Relaxed surfaces of B7N7Mo4SeS7Br3NiCoCl3Mn (P3)

Miller indices refer to the conventional cell with roughly a = 6.5 Å, c = 31.4 Å. A slab's termination, or an adsorbate's site, needn't be the most stable one. Unless it was free, the lattice is the bulk crystal's, which may come from another functional.

A (0001) slab (14 B, 6 Br, 6 Cl, 2 Co, 2 Mn, 8 Mo, 14 N, 2 Ni, 14 S and 2 Se atoms), relaxed in r2SCAN+rVV10 with the first 34 atoms held:
70
Lattice="6.5236 0 0 -3.2618 5.6496 0 0 0 42.7599" pbc="T T F"
Mo 0.005 1.9 12.259
Mo 3.262 1.883 12.26
Mo -1.619 4.696 12.259
Mo 1.614 4.704 12.259
S 0 0 13.765
S 3.252 0.002 13.791
S 1.637 2.833 13.791
S 4.896 2.815 13.791
Br 1.05 1.871 17.199
Br -2.166 3.804 17.199
Br 1.116 5.624 17.199
Ni 0 0 18.592
Co 3.262 1.883 18.577
Ni 0 3.766 18.581
Br -1.064 1.889 19.968
Br 2.157 3.784 19.968
Br -1.094 5.626 19.968
Cl 4.406 0.001 23.069
Cl 1.06 1.833 23.069
Cl 4.32 3.815 23.069
Co 0 0 24.358
Mn 3.262 1.883 24.373
Mn 0 3.766 24.37
Cl 2.094 -0.001 25.663
Cl -1.047 1.814 25.663
Cl 2.214 3.836 25.663
S 0 0 28.995
S -1.634 2.834 28.968
S 1.625 2.817 28.968
S 0.01 5.648 28.968
Mo 1.648 0.946 30.5
Mo 4.881 0.954 30.5
Mo 3.257 3.75 30.5
Mo 0 3.766 30.499
N 1.398 0.269 7.29
B 2.797 0.538 7.294
N 5.591 1.076 7.29
B 0.466 1.346 7.284
N 3.262 1.883 7.31
B 4.659 2.153 7.294
N 0.931 2.69 7.269
B 2.329 2.959 7.294
N -1.398 3.498 7.269
B 0 3.766 7.268
N 2.796 4.304 7.29
B -2.329 4.573 7.284
N 0.467 5.111 7.269
B 1.863 5.38 7.284
Se 0 0 10.576
S 3.256 0.002 10.733
S 1.635 2.829 10.733
S 4.894 2.819 10.733
S -1.632 2.83 32.026
S 1.627 2.821 32.026
S 0.005 5.648 32.026
Se 0 0 32.183
N 0 3.766 35.449
B 1.398 0.269 35.474
N 2.795 0.539 35.49
B 5.591 1.076 35.474
N 0.466 1.346 35.468
B 3.262 1.883 35.491
N 4.66 2.152 35.49
B 0.933 2.691 35.465
N 2.331 2.96 35.49
B -1.398 3.496 35.465
B 2.796 4.304 35.474
N -2.329 4.573 35.468
B 0.465 5.112 35.465
N 1.864 5.38 35.468

A (0001) slab (14 B, 6 Br, 6 Cl, 2 Co, 2 Mn, 8 Mo, 14 N, 2 Ni, 14 S and 2 Se atoms), relaxed in r2SCAN+rVV10 with the first 30 atoms held:
70
Lattice="6.5236 0 0 -3.2618 5.6496 0 0 0 42.7536" pbc="T T F"
Se 0 0 13.858
S 3.256 0.002 14.013
S 1.635 2.829 14.013
S 4.894 2.819 14.013
Mo 0.005 1.9 15.54
Mo 3.262 1.883 15.541
Mo -1.619 4.696 15.54
Mo 1.614 4.704 15.54
S 0 0 17.046
S 3.252 0.002 17.072
S 1.637 2.833 17.072
S 4.896 2.815 17.072
Br 1.05 1.871 20.479
Br -2.166 3.804 20.479
Br 1.116 5.624 20.479
Ni 0 0 21.873
Co 3.262 1.883 21.858
Ni 0 3.766 21.861
Br -1.064 1.889 23.248
Br 2.157 3.784 23.248
Br -1.094 5.626 23.248
Cl 4.406 0.001 26.35
Cl 1.06 1.833 26.35
Cl 4.32 3.815 26.35
Co 0 0 27.639
Mn 3.262 1.883 27.653
Mn 0 3.766 27.651
Cl 2.094 -0.001 28.944
Cl -1.047 1.814 28.944
Cl 2.214 3.836 28.944
B 1.398 0.269 7.294
N 2.796 0.538 7.292
B 5.592 1.076 7.294
N 0.466 1.345 7.292
B 3.262 1.883 7.294
N 4.66 2.152 7.292
B 0.932 2.69 7.294
N 2.33 2.959 7.292
B -1.398 3.497 7.294
N 0 3.766 7.291
B 2.796 4.304 7.294
N -2.33 4.574 7.292
B 0.466 5.112 7.294
N 1.864 5.381 7.292
N 1.398 0.269 10.584
B 2.797 0.538 10.586
N 5.591 1.076 10.584
B 0.466 1.346 10.576
N 3.262 1.883 10.602
B 4.66 2.153 10.586
N 0.931 2.69 10.564
B 2.329 2.959 10.586
N -1.398 3.498 10.564
B 0 3.766 10.561
N 2.796 4.304 10.584
B -2.329 4.573 10.576
N 0.467 5.111 10.564
B 1.863 5.38 10.576
S 0 0 32.283
S -1.634 2.833 32.255
S 1.625 2.818 32.255
S 0.009 5.648 32.255
Mo 1.647 0.947 33.787
Mo 4.88 0.953 33.787
Mo 0 3.766 33.786
Mo 3.258 3.75 33.787
S 3.265 0 35.313
S -1.632 2.828 35.313
S 1.629 2.822 35.313
Se 0 0 35.474
